Relaxed point defects in LiBa4W2N7 (P2/c)

Each is one defect in a periodic cell, named by the atoms that it adds and removes. Nearby atoms may have rearranged, and its site needn't be the most stable one. Unless it was free, the lattice is the bulk crystal's, which may come from another functional.

One N vacancy (Ba32Li8N55W16, charge +1), loosely relaxed in r2SCAN:
111
Lattice="10.4194 -6.4797 -0.0033 10.4194 6.4797 -0.0033 2.483 0 15.3848" pbc="T T T"
Ba 7.675 1.497 0.315
Ba 18.153 1.469 0.403
N 9.118 3.763 0.95
N 9.073 -2.739 1.092
Ba 6.216 -1.711 1.104
Ba 16.647 -1.753 1.151
N 14.461 3.162 1.24
N 14.394 -3.294 1.278
W 9.87 -1.091 1.367
N 4.279 0.231 1.414
N 14.783 0.226 1.41
W 9.87 5.382 1.442
Ba 11.516 -4.193 1.796
Ba 11.48 2.224 1.792
N 11.478 -1.399 2.201
N 19.001 -0.203 2.418
N 8.717 -0.04 2.353
W 4.487 1.79 2.383
W 14.929 1.787 2.384
N 11.373 4.962 2.421
N 6.252 2.055 2.95
N 16.666 2.066 3.02
Li 7.259 0.389 3.614
Li 17.597 0.299 3.702
Ba 13.65 -1.256 3.837
N 13.625 1.723 3.819
Ba 8.441 3.446 3.839
N 13.662 -4.758 3.863
Ba 8.42 -3.038 3.859
Ba 3.22 -1.252 3.852
Li 20.137 0.346 4.043
Li 9.69 0.38 4.073
N 10.634 -4.366 4.686
N 10.616 2.075 4.723
N 16.006 -1.458 5.146
W 12.37 -4.707 5.311
N 8.256 -0.201 5.275
N 18.784 -0.233 5.32
W 12.37 1.76 5.302
N 5.429 -1.468 5.401
Ba 5.39 2.228 5.891
Ba 15.762 2.243 5.918
W 17.45 -1.114 6.239
N 2.085 0.177 6.229
N 12.544 0.16 6.208
W 7 -1.112 6.295
N 12.87 -3.36 6.47
N 12.878 3.113 6.451
Ba 10.633 -1.793 6.584
Ba 10.633 4.679 6.584
N 7.738 -2.758 6.72
N 7.743 3.724 6.734
Ba 9.155 1.421 7.378
Ba 19.562 1.421 7.37
Ba 14.233 -1.456 7.845
N 16.97 -0.004 7.764
Ba 3.809 -1.423 7.858
N 6.632 -0.037 7.867
N 15.568 -3.832 8.736
N 15.482 2.605 8.81
Ba 12.657 -4.742 8.929
Ba 12.638 1.759 8.93
N 10.314 -3.206 9.019
N 10.737 -0.251 9.025
N 21.085 -0.229 9.037
N 10.357 3.272 9.037
W 5.895 1.048 9.321
W 16.284 0.998 9.3
Ba 7.507 -2.335 9.608
Ba 17.919 -2.282 9.55
W 10.89 -1.784 10.047
N 15.047 -0.098 10.106
N 4.53 0.076 10.059
W 10.846 4.73 10.076
N 12.635 -2.125 10.596
N 17.537 1.316 10.615
N 7.099 1.436 10.68
N 12.56 4.523 10.737
Li 13.402 -0.331 11.119
Li 3.085 -0.167 11.388
Ba 14.933 -3.208 11.524
N 9.673 -1.624 11.539
N 19.977 -1.621 11.513
Ba 9.711 1.29 11.539
Ba 20.118 1.283 11.508
Ba 14.819 3.334 11.515
Li 16.373 -0.127 11.649
Li 5.856 -0.204 11.762
N 12.633 1.189 12.046
N 12.281 -5.173 12.433
N 6.711 -2.028 12.454
N 16.973 -1.777 12.65
W 8.443 -1.727 13.027
W 18.803 -1.678 13.047
N 4.47 0.134 13.095
Ba 11.78 -2.368 13.458
Ba 11.712 4.397 13.52
W 13.261 1.115 13.741
W 13.496 -5.403 13.802
N 8.629 -0.174 14.014
N 19.194 -0.182 14.044
N 8.927 3.345 14.049
N 8.996 -3.141 14.101
Ba 6.658 1.779 14.204
Ba 17.216 1.783 14.202
N 14.333 2.526 14.186
N 14.17 -3.744 14.314
N 12.686 -0.167 15.051
Ba 5.103 -1.452 15.21
Ba 15.556 -1.377 15.203
N 23.216 0.003 15.284

One N vacancy (Ba32Li8N55W16, charge -1), loosely relaxed in r2SCAN:
111
Lattice="10.4194 -6.4797 -0.0033 10.4194 6.4797 -0.0033 2.483 0 15.3848" pbc="T T T"
Ba 7.803 1.401 0.297
Ba 18.143 1.457 0.403
N 9.096 -2.781 1.021
N 9.081 3.76 1.048
Ba 16.63 -1.788 1.128
Ba 6.255 -1.709 1.091
N 14.389 -3.302 1.282
N 14.489 3.155 1.253
W 9.843 -1.11 1.373
N 4.312 0.22 1.445
N 14.794 0.224 1.42
W 9.891 5.384 1.413
Ba 11.482 2.2 1.718
Ba 11.483 -4.205 1.796
N 11.483 4.969 2.245
N 11.421 -1.387 2.313
N 8.555 -0.165 2.37
N 19.122 -0.118 2.446
W 4.468 1.791 2.406
W 14.941 1.782 2.398
N 16.674 2.05 3.06
N 6.193 2.094 3.053
Li 7.184 0.382 3.627
Li 17.652 0.323 3.698
Ba 8.409 -2.974 3.827
Ba 3.211 -1.253 3.839
Ba 13.636 -1.253 3.824
N 13.631 1.722 3.83
Ba 8.419 3.44 3.824
N 13.607 -4.769 3.859
Li 9.652 0.347 4.016
Li 20.125 0.417 4.102
N 10.609 -4.333 4.74
N 10.603 2.078 4.699
N 16.008 -1.465 5.141
W 12.348 -4.709 5.327
N 8.252 -0.19 5.29
N 18.787 -0.235 5.346
W 12.354 1.763 5.294
N 5.434 -1.466 5.365
Ba 15.759 2.249 5.909
Ba 5.361 2.255 5.893
W 17.438 -1.116 6.246
N 2.06 0.161 6.228
N 12.528 0.162 6.2
W 6.988 -1.103 6.29
N 12.882 -3.368 6.481
N 12.86 3.111 6.451
Ba 10.622 -1.792 6.558
Ba 10.612 4.673 6.597
N 7.729 -2.745 6.726
N 7.725 3.727 6.76
Ba 9.132 1.423 7.392
Ba 19.521 1.429 7.416
N 6.597 -0.008 7.841
N 16.934 0.007 7.751
Ba 3.802 -1.426 7.872
Ba 14.205 -1.448 7.899
N 15.552 -3.804 8.757
N 15.495 2.635 8.802
Ba 12.645 -4.735 8.961
N 10.315 -3.196 9.006
N 10.689 -0.244 9.006
N 21.064 -0.218 9.043
Ba 12.624 1.755 8.96
N 10.359 3.287 9.027
W 16.296 1.024 9.293
W 5.889 1.068 9.313
Ba 7.528 -2.313 9.61
Ba 17.912 -2.267 9.597
W 10.905 -1.772 10.024
N 15.057 -0.048 10.123
N 4.552 0.068 10.064
W 10.856 4.738 10.072
N 12.682 -2.086 10.453
N 17.611 1.352 10.541
N 7.136 1.441 10.63
N 12.591 4.536 10.674
Li 13.449 -0.31 11.188
Li 3.098 -0.178 11.355
Ba 14.89 -3.195 11.546
N 20.02 -1.641 11.537
Ba 14.835 3.342 11.522
N 9.725 -1.629 11.551
Ba 9.728 1.279 11.595
Ba 20.144 1.292 11.588
Li 16.266 -0.155 11.709
Li 5.881 -0.212 11.752
N 12.58 1.301 12
N 12.382 -5.128 12.322
N 6.746 -2.033 12.383
N 17.014 -1.818 12.585
W 8.466 -1.76 13.012
W 18.819 -1.693 13.052
N 4.508 0.118 13.1
Ba 11.895 -2.294 13.524
Ba 11.736 4.231 13.526
W 13.276 1.14 13.669
W 13.499 -5.437 13.761
N 8.615 -0.212 14.014
N 19.191 -0.176 14.033
N 8.984 -3.183 14.085
N 8.93 3.333 14.068
Ba 17.209 1.738 14.244
Ba 6.666 1.789 14.24
N 14.383 2.523 14.188
N 14.181 -3.811 14.355
N 12.695 -0.131 15.142
Ba 5.13 -1.462 15.203
Ba 15.399 -1.352 15.24
N 23.144 -0.069 15.183

One Li vacancy (Ba32Li7N56W16, charge -1), loosely relaxed in r2SCAN:
111
Lattice="10.4194 -6.4797 -0.0033 10.4194 6.4797 -0.0033 2.483 0 15.3848" pbc="T T T"
Ba 18.122 1.377 0.294
Ba 7.697 1.375 0.36
N 9.165 3.621 0.894
N 9.059 -2.8 1.056
Ba 16.641 -1.812 1.07
Ba 6.201 -1.844 1.217
N 14.367 3.078 1.192
N 14.398 -3.366 1.261
N 14.693 0.123 1.41
W 9.833 5.276 1.401
W 9.828 -1.161 1.471
N 4.297 0.182 1.464
Ba 11.51 2.206 1.797
Ba 11.431 -4.325 1.911
N 18.873 -0.419 2.33
W 14.908 1.719 2.31
N 11.401 4.939 2.334
N 11.369 -1.53 2.414
N 8.59 -0.193 2.44
W 4.473 1.758 2.413
N 16.688 2.032 2.741
N 6.229 2.067 2.984
Li 17.616 0.393 3.501
Li 7.108 0.213 3.685
N 13.72 1.689 3.849
Ba 8.447 3.379 3.842
N 13.635 -4.764 3.884
Ba 8.409 -3.3 3.923
Ba 3.227 -1.24 3.904
Ba 13.627 -1.25 3.875
Li 9.717 0.372 4.054
N 10.708 2.114 4.609
N 5.863 -1.405 4.733
N 10.688 -4.211 4.974
N 18.094 0.467 5.342
W 12.423 1.826 5.281
W 12.431 -4.642 5.418
N 8.41 -0.044 5.416
N 15.734 -1.478 5.513
Ba 15.878 2.277 5.849
Ba 5.379 2.343 5.86
W 7.032 -1.025 6.114
W 17.313 -0.918 6.27
N 12.54 0.274 6.273
N 2.161 0.261 6.388
N 12.941 3.236 6.371
N 13.003 -3.291 6.522
N 7.969 4.029 6.484
Ba 10.709 4.769 6.482
Ba 10.65 -1.726 6.565
N 7.772 -2.615 6.712
Ba 19.612 1.489 7.333
Ba 9.083 1.497 7.527
N 6.256 0.043 7.562
Ba 3.783 -1.424 8.046
Ba 14.244 -1.374 7.952
N 16.897 -0.13 7.981
N 15.683 2.761 8.717
N 15.637 -3.694 8.765
Ba 12.674 1.772 8.822
Ba 12.663 -4.696 8.948
N 10.479 3.384 8.906
N 10.37 -3.158 9.013
N 10.742 -0.198 9.076
N 21.107 -0.148 9.088
W 5.928 1.112 9.153
W 16.277 1.105 9.347
Ba 18.027 -2.259 9.516
Ba 7.53 -2.202 9.537
N 7.533 1.392 10.017
W 10.958 4.767 10.027
W 10.91 -1.743 10.078
N 14.807 0.304 10.076
N 4.686 0.191 10.167
N 12.725 4.536 10.579
N 12.648 -2.037 10.669
N 17.477 1.347 10.73
Li 3.167 -0.176 11.387
Li 13.452 -0.195 11.373
Ba 14.844 -3.288 11.539
Ba 20.083 1.247 11.532
Ba 14.85 3.164 11.549
N 9.728 4.775 11.525
N 9.669 -1.635 11.556
Ba 9.69 1.259 11.625
Li 16.232 -0.261 11.736
Li 5.749 -0.366 11.79
N 17.141 -2.112 12.321
N 12.291 -5.123 12.43
N 6.689 -2.066 12.419
N 12.273 1.341 12.448
W 8.423 -1.781 13.026
W 18.863 -1.826 12.963
N 14.818 0.004 13.078
N 4.452 0.109 13.128
Ba 11.795 -2.326 13.521
Ba 11.823 4.135 13.488
W 13.46 -5.444 13.826
W 13.467 0.994 13.812
N 19.031 -0.285 13.971
N 8.597 -0.231 14.023
N 8.966 3.234 14.04
N 8.982 -3.209 14.066
Ba 17.1 1.71 14.117
Ba 6.641 1.719 14.277
N 14.228 2.614 14.311
N 14.147 -3.822 14.413
Ba 5.085 -1.474 15.263
Ba 15.458 -1.482 15.283
N 12.731 -0.089 15.279
N 23.125 -0.068 15.25

One Ba vacancy (Ba31Li8N56W16, charge -2), loosely relaxed in r2SCAN:
111
Lattice="10.4194 -6.4797 -0.0033 10.4194 6.4797 -0.0033 2.483 0 15.3848" pbc="T T T"
Ba 7.63 1.4 0.336
Ba 18.167 1.473 0.358
N 9.057 -2.631 0.943
N 9.077 3.728 1.003
Ba 16.618 -1.731 1.114
N 14.426 -3.351 1.223
N 14.378 3.093 1.243
N 14.608 0.107 1.384
N 4.464 0.184 1.449
W 9.897 5.354 1.372
W 9.827 -1.046 1.485
Ba 6.349 -1.952 1.565
Ba 11.478 2.223 1.782
Ba 11.242 -4.181 1.999
N 11.501 4.96 2.193
W 14.846 1.679 2.329
N 19.155 -0.125 2.4
N 8.591 -0.023 2.391
W 4.492 1.774 2.388
N 11.332 -1.464 2.474
N 16.608 1.93 2.829
N 6.209 2.143 3.039
Li 17.733 0.495 3.565
Li 7.181 0.343 3.688
N 13.608 -4.805 3.818
Ba 8.432 3.431 3.848
Ba 3.209 -1.277 3.858
Ba 13.623 -1.282 3.867
N 13.672 1.657 3.873
Li 9.72 0.381 4.055
Li 19.968 0.506 4.118
N 10.675 2.18 4.638
N 10.67 -4.532 4.868
N 5.67 -1.456 4.932
N 18.557 -0.128 5.276
W 12.375 1.775 5.304
W 12.43 -4.784 5.363
N 8.347 -0.043 5.363
N 15.788 -1.511 5.461
Ba 16.019 2.302 5.678
Ba 5.358 2.246 5.88
W 7.021 -1.055 6.131
N 12.399 0.168 6.218
Ba 10.514 -1.916 6.318
W 17.381 -1.119 6.3
N 2.262 0.114 6.302
N 12.906 -3.378 6.459
N 12.9 3.122 6.46
Ba 10.667 4.721 6.559
N 7.781 3.737 6.68
N 7.746 -2.625 6.772
Ba 19.513 1.474 7.324
Ba 9.103 1.401 7.499
N 6.373 0.027 7.633
Ba 3.861 -1.483 7.924
Ba 14.172 -1.413 7.859
N 17.033 -0.074 7.889
N 15.649 2.706 8.727
N 15.54 -3.759 8.789
Ba 12.646 -4.732 8.926
Ba 12.653 1.748 8.877
N 10.358 -3.182 8.955
N 21.104 -0.186 9.04
N 10.417 3.345 8.969
N 10.68 -0.189 9.118
W 5.882 1.069 9.199
W 16.302 1.064 9.302
Ba 7.525 -2.218 9.535
Ba 17.974 -2.315 9.583
W 10.891 -1.774 10.039
N 14.874 0.174 10.021
W 10.927 4.756 10.044
N 4.627 0.07 10.099
N 7.351 1.362 10.273
N 12.639 -2.028 10.616
N 12.679 4.5 10.615
N 17.491 1.35 10.687
Li 3.144 -0.191 11.355
Li 13.495 -0.196 11.359
Ba 14.834 -3.222 11.525
N 9.667 -1.723 11.541
Ba 20.1 1.302 11.529
Ba 14.898 3.233 11.534
N 9.697 4.841 11.537
Ba 9.705 1.225 11.572
Li 5.837 -0.27 11.748
Li 16.255 -0.215 11.729
N 12.33 -5.135 12.346
N 17.134 -2.051 12.398
N 12.274 1.344 12.434
N 6.702 -2.048 12.473
W 8.446 -1.753 13.048
W 18.866 -1.738 13.005
N 14.85 0.082 13.063
N 4.517 0.2 13.095
Ba 11.785 -2.242 13.545
Ba 11.804 4.165 13.487
W 13.475 -5.416 13.771
W 13.487 1.06 13.796
N 8.656 -0.122 13.893
N 19.059 -0.186 14
N 8.979 3.34 14.089
N 9 -3.137 14.151
Ba 6.667 1.793 14.219
Ba 17.108 1.767 14.152
N 14.203 2.704 14.294
N 14.092 -3.773 14.373
N 23.129 -0.092 15.15
Ba 15.432 -1.47 15.249
Ba 5.204 -1.411 15.23
N 12.797 0.001 15.288

One W vacancy (Ba32Li8N56W15, charge -6), loosely relaxed in r2SCAN:
111
Lattice="10.4194 -6.4797 -0.0033 10.4194 6.4797 -0.0033 2.483 0 15.3848" pbc="T T T"
Ba 18.127 1.433 0.238
N 10.615 -6.305 0.297
Ba 7.942 1.503 0.269
N 9.31 3.811 1.044
N 9.165 -2.707 1.137
N 14.465 -3.37 1.213
Ba 6.217 -1.716 1.327
Ba 16.663 -1.737 1.259
N 14.307 3.199 1.274
N 4.2 0.16 1.361
W 9.948 -1.068 1.52
N 14.66 0.188 1.469
W 9.903 5.464 1.661
Ba 11.612 -4.133 1.849
Ba 11.541 2.205 1.805
W 4.528 1.708 2.316
W 14.887 1.798 2.335
N 18.875 -0.157 2.378
N 11.503 -1.362 2.454
N 8.733 -0.054 2.463
N 6.308 1.898 2.807
N 16.663 2.092 2.773
N 11.106 5.202 3.036
Li 17.42 0.25 3.601
Li 7.196 0.193 3.673
N 13.765 -4.757 3.841
Ba 8.427 3.247 3.782
Ba 8.381 -3.355 3.91
N 13.685 1.738 3.859
Ba 3.244 -1.285 3.959
Ba 13.719 -1.158 3.985
Li 9.801 0.347 4.102
Li 20.203 0.295 4.06
N 16.39 -1.397 4.402
N 10.767 -4.389 4.493
N 5.954 -1.23 4.589
N 10.679 2.077 4.55
W 12.437 -4.64 5.243
W 12.375 1.874 5.266
N 8.489 -0.081 5.459
N 18.8 0.123 5.464
Ba 5.384 2.266 5.806
W 17.443 -1.068 5.932
W 7.057 -1.051 6.07
N 2.168 0.294 6.24
Ba 15.737 2.18 6.152
N 12.53 0.348 6.301
N 12.814 3.333 6.31
N 12.883 -3.228 6.358
N 7.804 3.77 6.481
Ba 10.558 4.919 6.463
N 7.775 -2.692 6.551
Ba 10.601 -1.753 6.629
N 16.553 -0.258 7.351
N 6.317 0.063 7.503
Ba 9.008 1.532 7.564
Ba 18.803 1.485 7.955
Ba 3.69 -1.403 8.126
Ba 14.212 -1.36 8.082
N 15.408 -3.866 8.491
N 15.451 3.042 8.472
Ba 12.51 -4.727 8.718
Ba 12.587 1.962 8.739
N 10.414 3.384 8.857
N 10.281 -3.134 8.975
N 20.874 -0.124 8.995
W 5.892 1.116 9.066
N 10.928 -0.203 9.17
Ba 17.621 -2.017 9.387
Ba 7.206 -2.233 9.8
N 7.444 1.656 9.911
W 10.754 4.803 9.98
W 10.845 -1.793 10.125
N 4.742 0.169 10.163
N 15.339 -1.126 10.315
Ba 15.454 1.548 10.541
N 12.509 4.645 10.522
N 12.467 -2.315 10.859
N 17.809 1.885 10.954
Li 3.246 -0.455 11.214
Li 13.703 -0.749 11.338
Ba 14.92 -3.445 11.448
Ba 20.148 1.29 11.529
Ba 9.694 1.368 11.493
N 9.593 4.769 11.527
N 9.585 -1.54 11.557
Li 5.419 -0.498 11.903
Li 16.217 -0.819 12.005
N 12.103 1.515 12.688
N 17.126 -2.367 12.773
N 6.68 -1.669 12.781
N 3.901 -0.067 12.992
N 14.821 0.079 13.01
W 18.874 -1.833 13.104
W 8.486 -1.577 13.154
Ba 12.064 4.208 13.331
N 11.718 -4.923 13.362
Ba 11.795 -2.243 13.599
W 13.497 1.073 13.815
Ba 17.085 1.946 13.808
W 13.365 -5.358 14.029
N 18.919 -0.255 14.066
N 8.872 -0.032 14.08
N 8.953 -3.006 14.23
Ba 6.764 1.732 14.213
N 9.134 3.319 14.182
N 14.286 -3.771 14.313
N 14.246 2.645 14.412
Ba 5.089 -1.46 15.081
Ba 15.637 -1.391 15.171
N 12.867 -0.02 15.318

One interstitial Li atom (Ba32Li9N56W16, charge +1), loosely relaxed in r2SCAN:
113
Lattice="10.4194 -6.4797 -0.0033 10.4194 6.4797 -0.0033 2.483 0 15.3848" pbc="T T T"
N 10.551 -6.399 0.145
Ba 7.809 1.465 0.114
Ba 18.265 1.458 0.1
N 10.665 0.018 0.158
Li 3.101 1.873 0.295
N 9.209 -2.705 0.963
N 9.191 3.783 0.98
Ba 16.65 -1.767 1.123
Ba 6.224 -1.713 1.101
N 4.095 0.377 1.286
N 14.333 3.221 1.296
N 14.759 0.249 1.386
N 14.161 -3.211 1.514
W 9.852 -1.072 1.566
W 9.826 5.425 1.563
Ba 11.512 2.286 1.829
Ba 11.345 -4.2 2.049
N 8.397 -0.169 2.211
N 18.791 -0.16 2.217
W 4.417 1.809 2.435
W 14.896 1.815 2.365
N 6.189 2.089 2.931
N 10.931 -1.397 3.033
N 16.614 2.158 2.997
N 10.954 5.152 3.004
Li 7.151 0.397 3.566
Li 17.546 0.409 3.566
Ba 3.164 -1.298 3.816
Ba 13.614 -1.248 3.754
N 13.62 1.683 3.812
Ba 8.476 3.346 3.839
Ba 8.43 -3.081 3.892
N 3.249 1.581 3.941
Li 9.732 0.172 3.99
Li 20.135 0.164 4.006
N 10.605 1.963 4.728
N 10.623 -4.506 4.764
N 8.18 -0.145 5.2
N 18.606 -0.141 5.204
W 12.37 1.748 5.291
W 12.377 -4.763 5.371
N 5.4 -1.466 5.355
N 15.817 -1.471 5.353
Ba 15.794 2.229 5.849
Ba 5.394 2.226 5.881
W 6.975 -1.089 6.233
W 17.407 -1.107 6.217
N 12.592 0.222 6.297
N 2.123 0.201 6.397
N 12.848 3.161 6.382
N 12.87 -3.353 6.45
Ba 10.682 -1.765 6.47
Ba 10.658 4.724 6.508
N 7.77 -2.722 6.639
N 7.779 3.734 6.609
Ba 9.163 1.427 7.289
Ba 19.584 1.427 7.312
Ba 3.849 -1.456 7.836
Ba 14.273 -1.437 7.806
N 17.07 -0.064 7.826
N 6.611 -0.016 7.819
N 15.64 -3.787 8.749
N 15.632 2.668 8.684
Ba 12.7 -4.726 8.834
Ba 12.731 1.758 8.773
N 10.38 -3.208 8.953
N 10.342 3.269 8.981
N 10.753 -0.229 9.057
N 21.208 -0.237 9.109
W 16.326 1.046 9.256
W 5.905 1.056 9.289
Ba 7.548 -2.284 9.526
Ba 17.996 -2.294 9.53
W 10.921 -1.801 10.024
N 4.48 0.12 9.964
N 14.911 0.123 9.963
W 10.95 4.657 10.05
N 7.136 1.314 10.649
N 12.689 4.265 10.595
N 12.643 -2.067 10.67
N 17.495 1.377 10.655
Li 3.097 -0.467 11.184
Li 13.577 -0.317 11.291
Ba 9.847 1.256 11.306
Ba 14.85 -3.192 11.481
N 9.673 -1.705 11.491
Ba 20.126 1.272 11.486
Li 5.546 -0.369 11.639
Ba 14.964 3.096 11.553
N 9.764 4.813 11.562
Li 16.244 -0.196 11.675
N 17.155 -2.015 12.31
N 6.658 -1.897 12.44
N 4.029 -0.163 12.895
N 14.716 0.068 12.93
W 8.436 -1.744 12.978
W 18.877 -1.743 12.98
N 11.94 1.371 12.999
N 11.991 -4.828 13.091
Ba 6.918 1.633 13.351
Ba 11.798 -2.151 13.535
Ba 11.929 4.201 13.529
W 13.523 -5.436 13.925
W 13.499 1.039 13.929
N 8.725 -0.221 13.973
N 19.017 -0.211 13.994
N 8.891 -3.144 14.089
N 8.87 3.324 14.098
Ba 17.138 1.751 14.227
N 14.671 -3.993 14.321
N 14.271 2.682 14.315
Ba 15.691 -1.478 15
Ba 5.213 -1.448 15.019

One interstitial Ba atom (Ba33Li8N56W16, charge +2), loosely relaxed in r2SCAN:
113
Lattice="10.4194 -6.4797 -0.0033 10.4194 6.4797 -0.0033 2.483 0 15.3848" pbc="T T T"
N 10.422 0.125 0.186
Ba 18.182 1.402 0.21
N 9.483 -2.879 0.77
Ba 6.212 -2.067 0.954
Ba 16.642 -1.908 1.047
N 14.356 2.867 1.017
N 14.393 -3.625 1.069
N 9.153 3.824 1.151
W 9.985 5.482 1.306
W 9.803 -1.206 1.467
N 14.759 -0.052 1.63
Ba 11.53 -4.385 1.742
Ba 11.601 2.39 1.687
N 11.678 5.215 1.948
N 4.766 0.03 2.006
N 8.125 -0.697 2.077
W 14.904 1.665 2.299
N 19.349 0.071 2.435
W 4.547 1.808 2.483
N 16.65 2.136 2.785
N 10.939 -1.372 2.922
N 6.131 2.55 3.165
Li 6.141 -0.479 3.395
Li 17.639 0.602 3.414
Ba 8.436 1.29 3.448
N 13.574 -4.66 3.821
N 13.665 1.803 3.796
Ba 8.499 -3.045 3.863
Ba 13.603 -1.282 3.877
Ba 3.174 -1.248 3.869
Ba 8.431 4.324 3.912
Li 19.964 0.631 4.225
Li 10.625 -0.169 4.484
N 10.669 2.491 4.571
N 10.601 -4.42 4.967
N 5.731 -1.332 5.083
N 18.285 0.181 5.244
W 12.337 1.907 5.195
W 12.397 -4.725 5.369
N 8.668 -0.36 5.373
N 15.608 -1.295 5.696
Ba 15.87 2.301 5.808
N 12.125 0.215 5.906
Ba 5.341 2.42 5.971
W 7.162 -1.039 6.229
N 2.232 0.118 6.187
W 17.26 -0.913 6.378
N 12.932 3.106 6.475
N 12.922 -3.417 6.55
N 7.744 3.955 6.598
Ba 10.73 4.784 6.633
Ba 10.602 -1.967 6.673
N 7.704 -2.709 6.771
Ba 9.292 1.502 7.317
Ba 19.522 1.441 7.472
N 6.7 0.114 7.725
Ba 3.956 -1.403 7.763
Ba 14.054 -1.34 7.945
N 17.089 0.007 8.04
N 15.605 -3.736 8.805
N 15.623 2.756 8.767
Ba 12.721 1.907 8.889
Ba 12.683 -4.72 9.029
N 10.816 -0.202 8.982
N 21.158 -0.192 9.018
N 10.333 3.332 9.006
N 10.268 -3.18 9.124
W 5.919 1.099 9.269
W 16.249 1.124 9.405
Ba 7.514 -2.21 9.57
Ba 17.947 -2.229 9.568
N 4.556 0.059 9.906
N 14.779 0.232 10.03
W 10.895 4.759 10.048
W 10.904 -1.706 10.06
N 12.64 -2.051 10.59
N 12.621 4.41 10.619
N 7.052 1.34 10.709
N 17.362 1.374 10.859
Li 3.116 -0.273 11.233
Li 13.434 -0.296 11.306
Ba 9.681 1.385 11.342
Ba 14.882 -3.147 11.501
N 20.077 -1.573 11.507
N 9.732 -1.4 11.544
Ba 20.107 1.319 11.494
Li 5.846 -0.221 11.636
Ba 14.888 3.38 11.577
Li 16.056 -0.216 11.744
N 12.374 -5.084 12.215
N 6.773 -2.066 12.313
N 17.094 -1.952 12.474
N 4.356 -0.156 12.935
W 8.469 -1.747 12.95
W 18.861 -1.718 12.999
N 14.499 -0.202 13.001
N 11.86 1.338 12.968
Ba 11.933 -2.335 13.414
Ba 11.822 4.142 13.473
W 13.496 -5.522 13.618
N 9.075 -3.249 13.861
W 13.412 0.991 13.896
Ba 17.149 1.701 13.89
Ba 6.68 1.801 13.901
N 8.972 3.293 13.996
N 8.406 -0.336 14.139
N 19.082 -0.233 14.064
N 14.345 -3.971 14.2
N 14.283 2.607 14.196
N 22.988 -0.031 15.038
Ba 15.585 -1.516 15.141
Ba 5.367 -1.398 15.125
Ba 10.196 1.257 15.29

Li in place of one Ba atom (Ba31Li9N56W16, charge -1), loosely relaxed in r2SCAN:
112
Lattice="10.4194 -6.4797 -0.0033 10.4194 6.4797 -0.0033 2.483 0 15.3848" pbc="T T T"
N 0.156 0.007 0.071
Ba 18.217 1.447 0.114
Ba 7.77 1.456 0.221
N 9.094 3.814 0.94
Ba 6.167 -1.761 1.147
Ba 16.678 -1.772 1.087
N 14.413 -3.32 1.217
N 4.24 0.197 1.347
N 14.356 3.179 1.269
N 8.903 -2.605 1.364
N 14.81 0.231 1.445
W 9.878 -1.007 1.526
W 9.848 5.408 1.52
Ba 11.39 -4.153 1.937
Ba 11.432 2.238 1.858
N 11.49 -1.415 2.303
N 18.903 -0.095 2.26
W 4.468 1.756 2.315
N 8.969 0.341 2.405
W 14.941 1.82 2.38
N 11.078 4.995 2.829
N 6.234 1.996 2.888
Li 8.105 -3.469 3.045
N 16.684 2.197 2.957
Li 7.358 0.379 3.547
Li 17.622 0.461 3.579
N 13.646 -4.789 3.797
Ba 3.207 -1.268 3.769
Ba 13.709 -1.242 3.811
Ba 8.482 3.318 3.826
N 13.692 1.71 3.857
Li 20.084 0.306 3.989
Li 9.78 0.428 4.169
N 10.649 -4.493 4.715
N 10.683 2.118 4.802
N 18.644 -0.22 5.213
W 12.398 -4.757 5.285
N 5.447 -1.446 5.315
N 8.247 -0.028 5.28
W 12.427 1.745 5.338
N 15.87 -1.576 5.362
Ba 5.415 2.167 5.832
Ba 15.946 2.305 5.797
W 17.436 -1.159 6.245
W 7.022 -1.066 6.201
N 12.51 0.124 6.214
N 2.187 0.158 6.253
N 12.861 -3.369 6.411
Ba 10.567 -1.887 6.385
N 12.938 3.074 6.507
Ba 10.696 4.678 6.493
N 7.787 -2.667 6.723
N 7.818 3.701 6.663
Ba 19.576 1.449 7.198
Ba 9.193 1.406 7.384
Ba 3.878 -1.453 7.812
Ba 14.238 -1.453 7.785
N 17.062 -0.076 7.822
N 6.588 -0.035 7.798
N 15.604 -3.774 8.706
N 15.631 2.664 8.721
Ba 12.685 -4.738 8.799
Ba 12.683 1.738 8.901
N 10.359 -3.21 8.952
N 21.159 -0.21 9.037
N 10.387 3.298 8.995
N 10.721 -0.228 9.096
W 5.873 1.065 9.248
W 16.302 1.02 9.264
Ba 7.524 -2.278 9.502
Ba 17.981 -2.304 9.547
W 10.884 -1.804 10.043
N 4.466 0.133 9.953
N 14.879 0.098 9.959
W 10.933 4.723 10.042
N 7.057 1.34 10.64
N 12.601 -2.101 10.707
N 17.441 1.317 10.686
N 12.663 4.43 10.672
Li 3.186 -0.332 11.309
Li 13.532 -0.287 11.33
Ba 20.06 1.278 11.413
Ba 14.908 -3.28 11.539
N 9.601 -1.717 11.499
Ba 9.657 1.237 11.499
Ba 14.915 3.12 11.521
N 9.68 4.853 11.507
Li 5.779 -0.169 11.677
Li 16.263 -0.214 11.702
N 17.118 -2.028 12.393
N 6.606 -1.979 12.485
N 12.17 1.381 12.521
N 4.311 0.254 12.93
N 11.878 -5.061 12.97
W 18.857 -1.751 12.982
W 8.38 -1.747 13.007
N 14.836 0.152 12.992
Ba 11.751 -2.262 13.506
Ba 11.827 4.212 13.49
W 13.447 1.033 13.803
W 13.438 -5.351 13.914
N 8.647 -0.192 13.967
N 19.038 -0.226 14.011
N 8.973 3.303 14.036
N 8.887 -3.137 14.115
Ba 17.096 1.721 14.213
Ba 6.689 1.765 14.156
N 14.115 -3.681 14.368
N 14.144 2.665 14.381
Ba 5.134 -1.447 15.034
Ba 15.494 -1.417 15.215
N 12.781 -0.159 15.208
